Relaxed structures from a DFT study of these cases:
- In in place of one Ir atom in the top plane of the Ir(111) surface
- In in place of one Ir atom 2.2 Å below the Ir(111) surface
- In in place of one Ir atom 4.4 Å below the Ir(111) surface

They can include metastable forms, forms that only their symmetry keeps from distorting, and reference structures, such as a clean host or a free molecule. Many lattices were held, and may come from another functional. Learned potentials proposed many of the starting structures, and made any amorphous part.

A slab (1 In and 53 Ir atoms), relaxed in rev-vdW-DF2 with the first 18 atoms held:
54
Lattice="8.1915 0 0 -4.0958 7.0941 0 0 0 24.6" pbc="T T F"
Ir 1.365 0.788 5.5
Ir 4.096 0.788 5.5
Ir 6.826 0.788 5.5
Ir 0 3.153 5.5
Ir 2.731 3.153 5.5
Ir 5.461 3.153 5.5
Ir -1.365 5.518 5.5
Ir 1.365 5.518 5.5
Ir 4.096 5.518 5.5
Ir 0 0 7.73
Ir 2.731 0 7.73
Ir 5.461 0 7.73
Ir -1.365 2.365 7.73
Ir 1.365 2.365 7.73
Ir 4.096 2.365 7.73
Ir -2.73 4.729 7.73
Ir 0 4.729 7.73
Ir 2.73 4.729 7.73
Ir 0.002 1.573 9.934
Ir 2.731 1.576 9.943
Ir 5.459 1.573 9.934
Ir 1.369 3.941 9.934
Ir 4.092 3.941 9.934
Ir -2.732 6.309 9.934
Ir 0.002 6.309 9.934
Ir 2.731 6.306 9.937
Ir -1.365 3.941 9.963
Ir 1.361 0.786 12.175
Ir 4.101 0.785 12.175
Ir 6.827 0.792 12.169
Ir 0.004 3.151 12.163
Ir 2.731 3.159 12.175
Ir 5.458 3.151 12.163
Ir -1.365 5.522 12.163
Ir 1.362 5.516 12.169
Ir 4.099 5.516 12.169
Ir 0.01 0.006 14.396
Ir 2.731 0.024 14.397
Ir 5.451 0.006 14.396
Ir -1.365 2.38 14.367
Ir 1.386 2.353 14.397
Ir 4.076 2.354 14.397
Ir -2.717 4.722 14.367
Ir -0.013 4.722 14.367
Ir 2.731 4.718 14.396
Ir -0.05 1.569 16.567
Ir 5.513 1.569 16.567
Ir -1.365 3.942 16.562
Ir 1.347 3.989 16.567
Ir 4.115 3.989 16.567
Ir -2.762 6.266 16.567
Ir 0.033 6.266 16.567
Ir 2.731 6.306 16.599
In 2.731 1.577 17.174

A slab (1 In and 53 Ir atoms), relaxed in rev-vdW-DF2 with the first 18 atoms held:
54
Lattice="8.1915 0 0 -4.0958 7.0941 0 0 0 24.6" pbc="T T F"
Ir 1.365 0.788 5.5
Ir 4.096 0.788 5.5
Ir 6.826 0.788 5.5
Ir 0 3.153 5.5
Ir 2.731 3.153 5.5
Ir 5.461 3.153 5.5
Ir -1.365 5.518 5.5
Ir 1.365 5.518 5.5
Ir 4.096 5.518 5.5
Ir 0 0 7.73
Ir 2.731 0 7.73
Ir 5.461 0 7.73
Ir -1.365 2.365 7.73
Ir 1.365 2.365 7.73
Ir 4.096 2.365 7.73
Ir -2.73 4.729 7.73
Ir 0 4.729 7.73
Ir 2.73 4.729 7.73
Ir 0.001 1.577 9.928
Ir 2.73 1.577 9.928
Ir 5.461 1.58 9.94
Ir -1.362 3.939 9.939
Ir 1.366 3.94 9.928
Ir 4.093 3.94 9.939
Ir -2.73 6.309 9.939
Ir -0.003 6.304 9.94
Ir 2.734 6.304 9.94
Ir 4.073 0.801 12.142
Ir 6.849 0.801 12.143
Ir 1.365 5.491 12.143
Ir 1.365 0.784 12.179
Ir 5.461 3.142 12.179
Ir -0.003 3.155 12.179
Ir 2.734 3.155 12.179
Ir -1.356 5.523 12.179
Ir 4.086 5.523 12.179
In 5.462 -0.001 14.445
Ir -1.353 2.386 14.403
Ir 1.366 2.364 14.399
Ir 4.085 2.385 14.403
Ir -2.731 4.729 14.411
Ir -0.013 4.708 14.403
Ir 2.744 4.708 14.403
Ir -4.07 7.093 14.403
Ir -1.389 7.093 14.403
Ir -0.052 1.545 16.582
Ir 2.787 1.544 16.582
Ir -1.318 3.913 16.589
Ir 4.048 3.913 16.588
Ir 1.366 4.002 16.583
Ir -2.729 6.36 16.588
Ir 5.463 1.651 16.655
Ir -0.063 6.267 16.655
Ir 2.797 6.268 16.655

A slab (1 In and 53 Ir atoms), relaxed in rev-vdW-DF2 with the first 18 atoms held:
54
Lattice="8.1915 0 0 -4.0958 7.0941 0 0 0 24.6" pbc="T T F"
Ir 1.365 0.788 5.5
Ir 4.096 0.788 5.5
Ir 6.826 0.788 5.5
Ir 0 3.153 5.5
Ir 2.731 3.153 5.5
Ir 5.461 3.153 5.5
Ir -1.365 5.518 5.5
Ir 1.365 5.518 5.5
Ir 4.096 5.518 5.5
Ir 0 0 7.73
Ir 2.731 0 7.73
Ir 5.461 0 7.73
Ir -1.365 2.365 7.73
Ir 1.365 2.365 7.73
Ir 4.096 2.365 7.73
Ir -2.73 4.729 7.73
Ir 0 4.729 7.73
Ir 2.73 4.729 7.73
Ir -0.001 1.576 9.948
Ir 5.461 1.576 9.948
Ir -1.365 3.917 9.907
Ir -2.751 6.318 9.907
Ir 0.021 6.318 9.907
Ir 2.73 6.306 9.948
Ir 2.73 1.57 9.952
Ir 1.36 3.944 9.952
Ir 4.101 3.944 9.952
Ir 1.349 0.82 12.192
Ir 4.111 0.82 12.192
Ir 6.825 0.788 12.198
Ir 0.019 3.124 12.192
Ir 5.441 3.124 12.192
Ir 2.73 3.153 12.183
In -1.366 5.518 12.194
Ir 1.4 5.515 12.192
Ir 4.06 5.516 12.192
Ir -1.365 2.372 14.409
Ir 1.37 2.368 14.42
Ir 4.091 2.368 14.42
Ir 2.73 4.724 14.42
Ir -4.09 7.091 14.409
Ir 1.359 7.091 14.409
Ir 2.73 0.017 14.487
Ir 0.014 4.721 14.487
Ir 5.446 4.721 14.487
Ir -0.003 1.576 16.598
Ir 2.73 1.609 16.636
Ir 5.463 1.575 16.598
Ir -1.366 3.932 16.626
Ir 1.393 3.925 16.636
Ir 4.067 3.926 16.636
Ir -2.739 6.311 16.626
Ir 0.007 6.311 16.626
Ir 2.729 6.309 16.598
